Relaxed structures from a DFT study of one Cl2 molecule in amorphous SiO2

They can include metastable forms, forms that only their symmetry keeps from distorting, and reference structures, such as a clean host or a free molecule. Many lattices were held, and may come from another functional. Learned potentials proposed many of the starting structures, and made any amorphous part.

A cell of the film with one added Cl2 (2 Cl, 72 O and 36 Si atoms), relaxed in r2SCAN+rVV10:
110
Lattice="11.4081 0.2231 0.1478 0.2229 12.0445 -0.0939 0.1478 -0.094 12.0392" pbc="T T T"
O 3.109 10.222 0.062
Si 1.758 9.331 0.174
O 10.682 7.331 0.348
Si 6.124 0.24 0.402
O 7.434 11.114 0.401
O 2.204 7.845 0.579
O 2.975 0.726 0.732
Si 7.945 9.617 0.708
O 9.561 9.753 0.661
O 8.225 3.867 0.768
Si 1.991 6.36 1.173
O 0.735 9.843 1.315
O 10.708 1.439 1.455
O 5.384 0.444 1.819
Si 10.578 7 1.931
Si 10.602 9.88 1.915
Si 3.809 0.73 2.118
Si 8.243 4.775 2.109
O 0.638 6.154 2.072
O 6.75 5.405 2.24
O 3.152 5.935 2.191
O 9.367 5.953 2.154
O 7.614 9.139 2.222
O 10.437 8.438 2.695
O 10.292 11.216 2.777
Si 10.142 0.801 2.852
O 3.795 2.09 3.003
O 3.618 11.523 2.977
O 8.584 1.272 3.05
O 5.737 7.643 3.225
O 8.544 3.826 3.381
Si 6.062 6.082 3.538
Si 6.701 8.912 3.537
O 5.893 10.272 3.744
Si 3.179 5.841 3.797
Si 7.887 2.456 3.93
O 6.272 2.614 3.875
O 11.129 1.349 4.024
O 4.711 5.406 4.085
Si 4.669 11.194 4.188
Si 4.796 2.101 4.315
O 2.777 7.304 4.397
O 2.267 4.697 4.491
O 7.123 5.952 4.748
O 4.991 0.573 4.838
O 7.492 8.528 4.921
O 0.334 7.209 5.333
O 3.849 10.42 5.311
Si 0.413 1.162 5.354
O 8.277 2.167 5.46
O 4.015 2.936 5.455
O 1.547 11.886 5.454
O 1.361 2.475 5.565
Si 1.84 7.728 5.648
Si 2.537 3.595 5.663
Si 7.643 7.114 5.739
O 1.678 9.303 5.94
O 9.199 6.8 5.979
Si 2.459 10.7 6.064
O 10.004 3.881 6.516
O 10.571 1.363 6.567
Si 9.322 2.407 6.642
Si 10.616 7.197 6.6
O 2.443 7.046 6.976
O 2.579 4.391 7.091
O 6.792 7.021 7.119
O 11.168 5.98 7.54
O 10.399 8.556 7.466
O 2.925 11.117 7.554
Si 10.513 4.561 7.902
Si 2.95 5.794 7.852
O 8.45 2.429 8.028
Cl 6.232 10.812 8.027
O 6.719 4.546 8.132
O 4.543 5.959 8.066
Si 6.132 6.062 8.264
O 1.788 1.412 8.509
O 11.447 3.503 8.67
Si 7.944 3.764 8.841
O 9.201 4.804 8.826
Si 2.229 11.898 8.759
Cl 5.195 9.396 8.936
Si 9.927 8.649 9.002
O 0.783 11.229 8.959
O 8.378 8.257 9.199
O 2.233 5.926 9.302
Si 1.05 2.47 9.481
O 10.152 10.086 9.669
O 6.48 6.639 9.77
O 10.827 7.586 9.814
O 2.124 3.497 10.092
O 3.064 11.84 10.122
O 7.519 3.392 10.34
Si 11.492 10.678 10.328
Si 7.736 7.422 10.439
Si 1.668 4.989 10.488
O 0.418 1.768 10.801
O 11.435 5.286 10.763
O 1.109 9.352 10.796
O 8.837 6.341 10.999
Si 10.45 6.556 10.982
O 5.347 11.687 11.308
O 9.332 1.805 11.37
Si 3.749 11.564 11.528
O 11.101 11.707 11.492
Si 8.014 2.661 11.685
O 7.468 8.46 11.673
Si 10.741 1.235 11.876
O 2.257 5.299 11.939
O 6.877 1.592 12.084

A cell of the film with one added Cl2 (2 Cl, 72 O and 36 Si atoms), relaxed in r2SCAN+rVV10:
110
Lattice="11.4081 0.2231 0.1478 0.2229 12.0445 -0.0939 0.1478 -0.094 12.0392" pbc="T T T"
O 3.123 10.222 0.072
Si 1.778 9.323 0.177
Si 6.128 0.242 0.416
O 10.654 7.317 0.353
O 7.449 11.13 0.435
O 2.217 7.837 0.588
O 2.983 0.737 0.714
Si 7.95 9.626 0.723
O 9.567 9.757 0.667
O 8.258 3.852 0.791
Si 1.987 6.35 1.17
O 0.75 9.835 1.315
O 10.735 1.441 1.458
O 5.374 0.446 1.824
Si 10.572 6.998 1.938
Si 10.618 9.876 1.909
Si 3.798 0.743 2.113
Si 8.253 4.763 2.13
O 0.634 6.155 2.071
O 6.75 5.372 2.246
O 3.143 5.904 2.184
O 9.362 5.955 2.181
O 7.621 9.131 2.231
O 10.442 8.441 2.697
O 10.319 11.22 2.772
Si 10.158 0.813 2.855
O 8.599 1.28 3.041
O 3.794 2.103 2.996
O 3.588 11.539 2.967
O 5.727 7.615 3.185
O 8.554 3.823 3.408
Si 6.054 6.061 3.533
Si 6.67 8.894 3.52
O 5.848 10.25 3.699
Si 3.169 5.825 3.791
Si 7.893 2.446 3.939
O 6.278 2.605 3.872
O 11.134 1.347 4.041
O 4.7 5.393 4.082
Si 4.647 11.191 4.167
Si 4.799 2.097 4.308
O 2.759 7.29 4.38
O 2.261 4.684 4.495
O 4.988 0.563 4.815
O 7.105 5.937 4.755
O 7.416 8.506 4.921
O 0.311 7.209 5.319
O 3.835 10.423 5.298
Cl 9.255 10.902 5.268
Si 0.408 1.16 5.378
O 8.272 2.151 5.47
O 4.021 2.927 5.454
O 1.531 11.878 5.49
O 1.368 2.464 5.573
Si 1.823 7.716 5.634
Si 2.541 3.584 5.667
Si 7.607 7.107 5.746
O 1.674 9.29 5.933
O 9.169 6.828 5.994
Si 2.454 10.686 6.072
O 9.976 3.889 6.517
O 10.576 1.39 6.598
Si 10.602 7.201 6.597
Si 9.306 2.409 6.658
O 2.427 7.027 6.958
Cl 8.265 11.056 6.981
O 2.579 4.377 7.095
O 6.754 7.025 7.124
O 11.16 5.977 7.525
O 10.417 8.554 7.478
O 2.942 11.08 7.565
Si 10.509 4.561 7.898
Si 2.929 5.787 7.852
O 8.434 2.449 8.043
O 4.518 5.958 8.084
O 6.712 4.574 8.186
Si 6.104 6.083 8.287
O 1.801 1.398 8.508
O 11.45 3.496 8.653
O 9.211 4.812 8.84
Si 2.244 11.881 8.759
Si 7.947 3.781 8.866
Si 9.93 8.651 9.007
O 0.794 11.222 8.966
O 8.374 8.278 9.2
O 2.193 5.922 9.292
Si 1.05 2.46 9.466
O 10.166 10.078 9.691
O 6.437 6.717 9.772
O 10.811 7.573 9.82
O 2.111 3.495 10.087
O 3.089 11.817 10.115
Si 11.51 10.669 10.337
O 7.539 3.402 10.368
Si 7.721 7.452 10.44
Si 1.64 4.983 10.482
O 0.414 1.758 10.785
O 11.406 5.271 10.768
O 1.128 9.342 10.799
O 8.804 6.35 10.997
Si 10.423 6.545 10.984
O 5.365 11.67 11.313
O 9.334 1.78 11.387
Si 3.763 11.559 11.53
O 11.126 11.697 11.506
Si 8.028 2.654 11.706
O 7.465 8.491 11.674
Si 10.754 1.226 11.879
O 2.234 5.298 11.929
O 6.876 1.597 12.097

A cell of the film with one added Cl2 (2 Cl, 72 O and 36 Si atoms), relaxed in r2SCAN+rVV10:
110
Lattice="11.4081 0.2231 0.1478 0.2229 12.0445 -0.0939 0.1478 -0.094 12.0392" pbc="T T T"
Cl 4.948 6.606 0.108
O 3.087 10.228 0.123
Si 1.738 9.331 0.237
O 10.627 7.345 0.335
Si 6.089 0.293 0.397
O 7.458 11.226 0.393
Si 7.943 9.707 0.643
O 9.56 9.826 0.638
O 2.959 0.757 0.75
O 2.153 7.858 0.711
O 8.25 3.844 0.759
Si 1.892 6.36 1.253
O 0.704 9.876 1.351
O 10.729 1.43 1.472
O 5.367 0.485 1.826
Si 10.49 7.032 1.92
Si 10.566 9.913 1.923
Si 3.793 0.774 2.137
Si 8.222 4.756 2.097
O 9.274 5.993 2.128
O 0.526 6.175 2.126
O 7.564 9.165 2.123
O 6.705 5.316 2.233
O 3.022 5.862 2.269
O 10.347 8.47 2.679
O 10.259 11.23 2.809
Si 10.146 0.811 2.871
O 8.589 1.29 3.048
O 3.794 2.13 3.027
O 3.593 11.564 2.987
O 5.741 7.622 3.154
O 8.567 3.833 3.377
Si 6.057 6.065 3.507
Si 6.68 8.915 3.453
O 5.851 10.261 3.67
Si 7.898 2.47 3.932
O 6.284 2.639 3.887
Si 3.167 5.835 3.863
O 11.145 1.341 4.044
O 4.711 5.41 4.091
Si 4.668 11.208 4.168
Si 4.812 2.117 4.329
O 2.825 7.319 4.448
O 2.272 4.714 4.606
O 7.16 5.97 4.682
O 5.019 0.578 4.813
O 7.49 8.551 4.83
O 0.355 7.281 5.296
O 3.875 10.442 5.312
Si 0.43 1.15 5.377
O 8.295 2.172 5.456
O 4.042 2.931 5.492
O 1.551 11.867 5.495
O 1.394 2.448 5.595
Si 2.559 3.574 5.732
Si 7.651 7.15 5.666
Si 1.866 7.74 5.685
O 9.207 6.88 5.949
O 1.753 9.305 6.04
Si 2.509 10.717 6.107
O 10.03 3.904 6.472
O 10.585 1.376 6.583
Si 9.346 2.431 6.628
Si 10.636 7.257 6.559
O 2.398 6.992 7.004
O 6.759 7.044 7.016
O 2.596 4.337 7.177
O 10.462 8.615 7.438
O 11.183 6.022 7.478
O 3.019 11.181 7.574
Si 10.534 4.606 7.85
Si 2.947 5.77 7.893
O 8.478 2.478 8.009
O 4.541 5.968 8.037
O 6.737 4.595 8.145
Si 6.131 6.109 8.197
O 1.75 1.414 8.558
O 11.466 3.552 8.626
Si 7.984 3.814 8.818
O 9.225 4.87 8.771
Si 2.254 11.905 8.778
O 0.847 11.149 8.934
Si 9.967 8.698 8.964
O 8.407 8.334 9.099
O 2.253 5.914 9.354
Si 0.999 2.497 9.489
O 6.48 6.799 9.638
O 10.185 10.11 9.686
O 10.828 7.611 9.787
O 2.067 3.498 10.155
O 3.043 11.844 10.167
O 7.633 3.397 10.318
Si 7.734 7.534 10.344
Si 11.548 10.658 10.336
Si 1.613 5 10.521
O 11.374 5.307 10.73
O 0.273 1.84 10.778
O 1.124 9.314 10.837
O 8.788 6.424 10.937
Si 10.41 6.592 10.952
O 5.32 11.659 11.337
O 9.227 1.637 11.471
O 7.479 8.61 11.549
O 11.215 11.714 11.491
Cl 5.097 4.62 11.583
Si 3.722 11.565 11.574
Si 7.995 2.642 11.686
Si 10.712 1.215 11.897
O 6.747 1.675 12.034
O 2.111 5.329 11.997

A cell of the film with one added Cl2 (2 Cl, 72 O and 36 Si atoms), relaxed in r2SCAN+rVV10:
110
Lattice="11.4081 0.2231 0.1478 0.2229 12.0445 -0.0939 0.1478 -0.094 12.0392" pbc="T T T"
Cl 4.83 7.21 0.035
Si 1.688 9.374 0.323
O 3.017 10.295 0.273
Si 6.109 0.226 0.412
O 10.697 7.33 0.361
O 7.444 11.126 0.414
Si 7.939 9.609 0.64
O 3.001 0.806 0.743
O 8.159 3.854 0.739
O 9.551 9.745 0.68
O 2.061 7.895 0.813
Si 1.918 6.355 1.258
O 0.65 9.937 1.42
O 10.663 1.388 1.477
O 5.4 0.491 1.837
Si 10.527 6.985 1.936
Si 10.527 9.878 1.979
Si 3.823 0.785 2.137
Si 8.188 4.769 2.071
O 9.282 5.97 2.098
O 0.553 6.08 2.122
O 7.525 9.048 2.107
O 6.683 5.378 2.204
O 3.084 5.865 2.244
O 10.383 8.414 2.718
Si 10.095 0.771 2.883
O 10.155 11.191 2.851
O 3.812 2.131 3.038
O 3.616 11.571 2.983
O 8.554 1.289 3.07
O 5.684 7.601 3.227
O 8.53 3.843 3.349
Si 6.045 6.045 3.531
Si 6.664 8.877 3.465
O 5.869 10.245 3.673
Si 3.18 5.784 3.844
Si 7.887 2.486 3.945
O 6.276 2.659 3.921
O 11.124 1.288 4.037
O 4.717 5.346 4.104
Si 4.683 11.198 4.166
Si 4.817 2.103 4.348
O 2.829 7.261 4.435
O 2.27 4.651 4.554
O 7.169 5.938 4.685
O 5.045 0.561 4.815
O 7.502 8.516 4.83
O 0.384 7.167 5.323
O 3.881 10.436 5.312
Si 0.417 1.099 5.365
O 8.304 2.2 5.465
O 4.024 2.886 5.514
O 1.547 11.825 5.487
O 1.372 2.406 5.58
Si 2.539 3.531 5.708
Si 7.664 7.117 5.672
Si 1.884 7.682 5.679
O 9.218 6.84 5.97
O 1.751 9.254 5.985
Si 2.499 10.669 6.094
O 10.062 3.84 6.541
O 10.577 1.31 6.577
Si 10.656 7.177 6.585
Si 9.353 2.378 6.653
O 2.47 6.978 7.003
O 6.76 7.012 7.018
O 2.574 4.315 7.139
O 10.528 8.55 7.448
O 11.175 5.958 7.539
O 2.966 11.089 7.588
Si 10.559 4.529 7.926
Si 2.979 5.723 7.871
O 8.491 2.386 8.041
O 6.793 4.511 8.019
O 4.581 5.866 8.042
Si 6.176 6.013 8.17
O 1.825 1.371 8.597
O 11.514 3.491 8.699
Si 7.971 3.736 8.814
O 9.243 4.755 8.848
Si 2.252 11.846 8.806
Si 10.019 8.619 8.97
O 0.811 11.165 8.988
O 8.473 8.184 9.066
O 2.266 5.858 9.317
Si 1.076 2.445 9.545
O 6.602 6.587 9.645
O 10.174 10.042 9.681
O 10.904 7.57 9.818
O 2.139 3.463 10.2
O 3.064 11.731 10.179
O 7.485 3.386 10.301
Si 7.815 7.407 10.333
Si 11.492 10.653 10.368
Si 1.683 4.972 10.529
Cl 4.289 8.105 10.502
O 0.4 1.75 10.845
O 11.448 5.263 10.783
O 1.095 9.358 10.91
O 8.88 6.344 10.976
Si 10.492 6.554 10.989
O 9.306 1.812 11.373
O 5.317 11.593 11.378
O 7.559 8.528 11.497
O 11.042 11.702 11.484
Si 3.717 11.552 11.615
Si 7.968 2.649 11.65
Si 10.699 1.221 11.896
O 6.829 1.57 12.015
O 2.233 5.385 11.965

A cell of the film with one added Cl2 (2 Cl, 72 O and 36 Si atoms), relaxed in r2SCAN+rVV10:
110
Lattice="11.881 -0.0598 -0.2969 -0.0683 11.3876 -0.4657 -0.3172 -0.477 11.2424" pbc="T T T"
O 8.506 9.498 -0.262
O 3.985 1.329 -0.155
O 5.254 3.554 -0.122
Si 10.956 4.738 -0.083
Si 7.306 5.954 -0.079
Si 0.914 2.728 0.189
Cl 5.27 8.679 0.172
O 2.048 3.87 0.593
O 8.243 7.086 0.562
O 8.557 0.62 0.94
Cl 5.049 10.523 0.864
O 9.829 4.204 0.957
Si 8.809 8.53 0.99
O 11.491 10.756 1.006
O 6.812 5.065 1.166
O 0.163 5.541 1.166
Si 5.911 3.733 1.34
O 10.397 8.379 1.301
O 2.168 0.203 1.434
O 0.33 2.064 1.562
Si 1.676 5.133 1.574
O 2.563 6.491 1.592
O 1.15 8.709 1.667
O 6.677 2.364 1.769
Si 11.613 9.318 1.766
Si 0.742 0.61 2.119
Si 7.867 1.333 2.201
O 8.185 9.144 2.343
Si 9.727 3.727 2.518
O 4.862 4.133 2.508
Si 2.171 7.791 2.516
O 9.071 2.263 2.765
O 3.47 8.617 2.996
O 1.679 4.624 3.092
O 7.302 0.185 3.226
O 8.753 4.84 3.164
O 11.125 3.689 3.327
Si 7.267 10.022 3.335
O 11.641 9.657 3.377
O 5.91 9.135 3.487
O 0.825 0.706 3.719
O 4.774 6.536 3.711
Si 4.999 4.939 3.914
O 1.379 7.393 3.871
Si 4.712 8.156 3.939
Si 0.631 4.236 4.256
Si 0.362 11.029 4.414
O 6.487 4.865 4.529
Si 8.082 4.846 4.619
O 7.856 10.109 4.836
O 3.992 4.156 4.907
O 1.47 3.134 5.075
O 0.363 5.493 5.25
O 1.747 10.869 5.267
O 8.458 3.494 5.392
O 8.74 6.087 5.418
Si 1.157 6.894 5.383
O 4.503 8.35 5.547
O 11.212 0.176 5.616
Si 2.942 3.272 5.756
O 3.396 1.722 6.029
O 2.595 6.645 6.1
Si 7.904 10.957 6.201
O 8.429 1.07 6.312
O 0.294 7.945 6.265
Si 8.933 2.56 6.59
O 10.56 2.553 6.599
Si 2.394 0.643 6.728
Si 3.747 7.573 6.759
Si 11.434 1.224 6.855
Si 9.273 6.162 6.937
O 2.763 4.067 7.137
O 9.83 7.644 7.206
O 8.963 10.27 7.207
O 1.14 1.521 7.298
O 10.524 5.163 7.307
O 6.521 -0.337 7.39
Si 11.409 8.004 7.395
O 4.813 6.77 7.689
O 2.939 8.62 7.69
O 8.025 5.767 7.881
O 3.102 -0.104 7.951
O 8.244 3.099 7.964
O 11.413 9.507 7.968
O 10.882 0.635 8.245
Si 10.217 10.59 8.179
O 5.861 4.414 8.319
Si 3.275 9.995 8.43
Si 7.484 4.391 8.55
Si 11.507 5.395 8.597
Si 2.5 4.118 8.711
O 0.161 6.992 8.748
O 4.846 10.066 8.78
Si 6.005 -0.171 8.917
Si 4.966 5.672 8.883
O 0.932 4.48 8.986
O 5.376 1.315 9.164
O 3.056 2.717 9.312
O 3.461 5.275 9.328
O 9.738 10.673 9.713
O 2.35 10.097 9.757
O 7.232 -0.433 9.903
O 10.497 5.261 9.887
Si 4.262 2.006 10.125
O 7.771 4.48 10.143
O 5.78 6.131 10.238
O 11.233 2.921 10.445
O 1.164 1.041 10.538
Si 8.314 10.543 10.468
Si 2.289 0.022 11.147

A cell of the film with one added Cl2 (2 Cl, 72 O and 36 Si atoms), relaxed in r2SCAN+rVV10:
110
Lattice="11.881 -0.0598 -0.2969 -0.0683 11.3876 -0.4657 -0.3172 -0.477 11.2424" pbc="T T T"
Si 2.629 0.476 -0.069
O 5.259 3.518 -0.085
Si 10.958 4.717 -0.064
Si 7.29 6.02 -0.102
O 8.416 9.584 -0.073
Si 0.942 2.732 0.193
O 8.306 7.089 0.53
O 2.073 3.877 0.584
O 8.664 0.801 0.728
O 9.83 4.167 0.967
Si 8.85 8.506 1.042
O 11.535 10.801 1.008
O 6.765 5.138 1.138
O 0.161 5.51 1.197
O 10.452 8.413 1.259
Si 5.956 3.751 1.352
O 2.231 0.221 1.484
O 0.383 2.09 1.586
Si 1.684 5.123 1.58
O 2.56 6.487 1.569
O 1.176 8.733 1.624
O 6.795 2.411 1.733
Si 11.655 9.353 1.751
Si 7.956 1.318 2.077
Si 0.789 0.641 2.15
Si 9.73 3.67 2.525
Si 2.172 7.796 2.477
O 8.274 8.935 2.481
O 4.938 4.105 2.564
O 9.154 2.168 2.772
O 7.418 0 2.894
O 3.461 8.633 2.954
O 1.698 4.599 3.095
O 8.67 4.717 3.15
Si 7.289 9.956 3.244
O 11.12 3.704 3.347
O 5.889 9.131 3.342
O 11.691 9.686 3.366
Cl 4.379 0.922 3.456
O 0.859 0.738 3.747
O 4.733 6.542 3.675
O 1.365 7.396 3.82
Si 4.994 4.957 3.947
Si 4.71 8.166 3.884
Si 0.637 4.24 4.26
Si 0.373 11.06 4.436
Si 8.056 4.802 4.627
O 6.468 4.98 4.608
Cl 5.786 1.608 4.679
O 7.763 10.168 4.765
O 3.964 4.196 4.942
O 1.459 3.159 5.123
O 0.377 5.511 5.235
Si 1.178 6.906 5.339
O 1.729 10.928 5.336
O 8.327 3.421 5.399
O 8.851 5.983 5.389
O 4.539 8.384 5.499
O 11.183 0.194 5.604
Si 2.916 3.335 5.828
O 2.631 6.683 6.029
O 3.332 1.8 6.203
O 0.324 7.945 6.232
Si 7.829 10.917 6.18
O 8.351 1.044 6.372
Si 8.851 2.537 6.617
O 10.475 2.547 6.601
Si 3.757 7.624 6.714
Si 2.326 0.697 6.835
Si 11.35 1.223 6.87
Si 9.327 6.112 6.922
O 6.385 10.972 6.918
O 8.915 10.187 7.127
O 2.735 4.163 7.191
O 9.863 7.605 7.164
O 10.571 5.13 7.347
O 1.043 1.545 7.378
Si 11.435 7.987 7.355
O 2.907 8.666 7.621
O 4.789 6.837 7.692
O 8.049 5.757 7.84
O 11.423 9.51 7.867
O 8.181 3.099 7.986
O 3.025 -0.06 8.058
Si 10.166 10.513 8.105
O 10.755 0.605 8.233
O 5.84 4.492 8.328
Si 7.459 4.423 8.55
Si 3.225 9.99 8.457
Si 11.535 5.404 8.641
O 0.177 7.003 8.744
Si 2.533 4.156 8.777
O 4.796 10.039 8.811
Si 5.973 -0.224 8.918
Si 4.971 5.765 8.908
O 0.965 4.506 9.082
O 5.398 1.284 9.177
O 3.096 2.733 9.336
O 3.488 5.319 9.389
O 7.147 10.84 9.397
O 9.718 10.465 9.646
O 2.33 10.044 9.814
O 10.512 5.265 9.921
Si 4.287 1.978 10.145
O 7.748 4.52 10.138
O 5.808 6.271 10.226
Si 8.314 10.522 10.437
O 11.248 2.907 10.453
O 1.195 1.027 10.566
O 3.717 0.778 11.081

A cell of the film with one added Cl2 (2 Cl, 72 O and 36 Si atoms), relaxed in r2SCAN+rVV10:
110
Lattice="11.881 -0.0598 -0.2969 -0.0683 11.3876 -0.4657 -0.3172 -0.477 11.2424" pbc="T T T"
O 8.528 9.491 -0.198
O 5.239 3.495 -0.075
Si 10.932 4.785 -0.076
Si 7.264 6.008 -0.061
Si 0.851 2.744 0.159
O 2.003 3.856 0.59
O 8.209 7.1 0.636
O 8.588 0.643 0.911
O 9.807 4.246 0.964
Si 8.855 8.509 1.038
O 11.413 10.719 1.012
Cl 4.912 10.658 1.113
O 6.76 5.084 1.155
O 0.152 5.554 1.184
O 2.038 0.162 1.313
O 10.446 8.302 1.299
Si 5.928 3.714 1.363
O 0.245 2.046 1.508
Si 1.664 5.128 1.57
O 2.565 6.479 1.567
O 1.187 8.729 1.661
O 6.749 2.378 1.793
Si 11.627 9.287 1.767
Si 0.659 0.592 2.065
Si 7.927 1.327 2.201
O 8.312 9.132 2.419
Si 9.721 3.735 2.515
Si 2.206 7.788 2.491
O 4.891 4.079 2.551
O 9.145 2.238 2.759
O 3.53 8.583 2.952
O 1.685 4.624 3.09
O 7.404 0.153 3.216
Cl 4.368 0.312 3.154
O 8.682 4.786 3.162
O 11.116 3.747 3.324
O 5.989 9.077 3.446
O 11.657 9.642 3.374
Si 7.333 10.002 3.353
O 0.807 0.7 3.662
O 4.812 6.511 3.684
Si 5.008 4.918 3.935
O 1.421 7.405 3.853
Si 4.767 8.128 3.906
Si 0.628 4.264 4.255
Si 0.364 11.037 4.381
O 6.47 4.843 4.608
Si 8.067 4.797 4.641
O 3.96 4.181 4.915
O 7.841 10.113 4.876
O 1.441 3.15 5.085
O 0.379 5.527 5.245
O 1.756 10.891 5.226
O 8.444 3.434 5.395
O 8.772 6.027 5.414
Si 1.196 6.914 5.366
O 4.551 8.341 5.51
O 11.216 0.186 5.586
Si 2.915 3.295 5.761
O 3.385 1.743 5.996
O 2.636 6.645 6.072
O 0.35 7.976 6.247
Si 7.878 10.934 6.253
O 8.398 1.058 6.413
O 10.548 2.541 6.615
Si 8.92 2.551 6.632
Si 2.399 0.652 6.701
Si 3.78 7.585 6.727
Si 11.43 1.213 6.846
Si 9.302 6.149 6.929
O 6.42 10.994 6.969
O 2.739 4.077 7.147
O 9.872 7.633 7.146
O 8.944 10.228 7.235
O 1.139 1.502 7.298
O 10.541 5.148 7.329
Si 11.442 8.006 7.365
O 2.949 8.645 7.62
O 4.827 6.812 7.698
O 3.158 -0.091 7.896
O 8.047 5.805 7.883
O 8.246 3.147 7.99
O 11.422 9.501 7.953
O 10.866 0.611 8.225
Si 10.215 10.566 8.175
O 5.867 4.473 8.354
Si 3.257 10.007 8.39
Si 7.49 4.446 8.572
Si 11.524 5.411 8.612
Si 2.514 4.142 8.727
O 0.19 6.998 8.723
Si 4.974 5.737 8.916
O 4.802 10.054 8.856
Si 5.989 -0.21 8.965
O 0.946 4.494 9.025
O 5.391 1.289 9.205
O 3.085 2.74 9.309
O 3.467 5.31 9.332
O 7.154 10.877 9.466
O 2.25 10.112 9.653
O 9.75 10.644 9.713
O 10.508 5.326 9.904
Si 4.252 1.986 10.136
O 7.767 4.555 10.164
O 5.769 6.237 10.264
O 11.18 2.967 10.429
O 1.095 1.088 10.464
Si 8.335 10.518 10.482
O 3.591 0.818 11.031
Si 2.19 0.03 11.053

A cell of the film with one added Cl2 (2 Cl, 72 O and 36 Si atoms), relaxed in r2SCAN+rVV10:
110
Lattice="11.881 -0.0598 -0.2969 -0.0683 11.3876 -0.4657 -0.3172 -0.477 11.2424" pbc="T T T"
O 8.541 9.488 -0.219
O 5.206 3.497 -0.064
Si 10.941 4.739 -0.07
Si 7.272 6.045 -0.081
Si 0.884 2.722 0.154
O 2.027 3.844 0.59
O 8.221 7.116 0.641
O 8.598 0.642 0.887
O 9.823 4.17 0.964
Si 8.862 8.53 1.034
O 11.414 10.73 1.03
O 6.739 5.133 1.13
O 0.148 5.51 1.204
O 2.049 0.138 1.334
Si 5.941 3.751 1.342
O 10.446 8.315 1.324
O 0.273 2.041 1.509
Si 1.669 5.106 1.576
O 2.55 6.47 1.565
O 6.808 2.442 1.732
O 1.177 8.731 1.663
Si 11.626 9.301 1.789
Si 0.676 0.591 2.082
Si 7.911 1.328 2.164
O 8.309 9.186 2.395
Si 9.741 3.678 2.524
Si 2.179 7.774 2.489
O 4.924 4.113 2.56
O 9.144 2.187 2.786
O 3.506 8.571 2.958
Cl 3.911 11.164 3.005
O 7.259 0.154 3.111
Cl 4.114 1.719 3.127
O 1.707 4.598 3.095
O 8.709 4.75 3.154
O 11.139 3.691 3.335
Si 7.27 10.023 3.295
O 5.971 9.035 3.356
O 11.676 9.658 3.395
O 0.812 0.712 3.678
O 4.77 6.506 3.675
O 1.386 7.387 3.842
Si 4.76 8.115 3.893
Si 5.026 4.935 3.961
Si 0.651 4.228 4.261
Si 0.363 11.062 4.405
Si 8.095 4.814 4.631
O 6.501 4.929 4.599
O 7.76 10.162 4.821
O 4.007 4.189 4.964
O 1.487 3.14 5.104
O 0.388 5.495 5.243
O 1.725 10.925 5.293
O 8.4 3.449 5.409
O 8.842 6.027 5.392
Si 1.187 6.892 5.359
O 4.572 8.347 5.498
O 11.195 0.221 5.582
Si 2.947 3.304 5.807
O 2.645 6.655 6.037
O 3.397 1.768 6.135
Si 7.848 10.949 6.217
O 0.339 7.938 6.254
O 8.377 1.069 6.387
Si 8.893 2.558 6.631
O 10.52 2.568 6.606
Si 3.781 7.593 6.709
Si 2.371 0.682 6.774
Si 11.401 1.242 6.847
Si 9.323 6.145 6.925
O 6.404 11.008 6.954
O 2.743 4.118 7.175
O 9.866 7.635 7.168
O 8.931 10.229 7.175
O 1.102 1.544 7.333
O 10.565 5.158 7.347
Si 11.439 8.006 7.373
O 2.941 8.65 7.596
O 4.812 6.81 7.686
O 8.048 5.785 7.844
O 11.42 9.522 7.907
O 3.09 -0.079 7.982
O 8.231 3.132 8.004
Si 10.194 10.567 8.132
O 10.821 0.63 8.216
O 5.865 4.479 8.356
Si 3.248 9.987 8.412
Si 7.487 4.446 8.567
Si 11.534 5.422 8.642
Si 2.526 4.145 8.758
O 0.179 7.02 8.758
O 4.806 10.038 8.827
Si 4.977 5.748 8.912
Si 5.98 -0.213 8.954
O 0.962 4.516 9.059
O 5.387 1.285 9.213
O 3.076 2.726 9.331
O 3.487 5.305 9.368
O 7.151 10.872 9.447
O 2.276 10.05 9.707
O 9.742 10.623 9.674
O 10.512 5.302 9.926
Si 4.245 1.961 10.155
O 7.775 4.58 10.156
O 5.791 6.278 10.236
O 11.213 2.94 10.419
O 1.14 1.058 10.476
Si 8.335 10.514 10.457
Si 2.219 -0.01 11.08
O 3.64 0.752 11.054
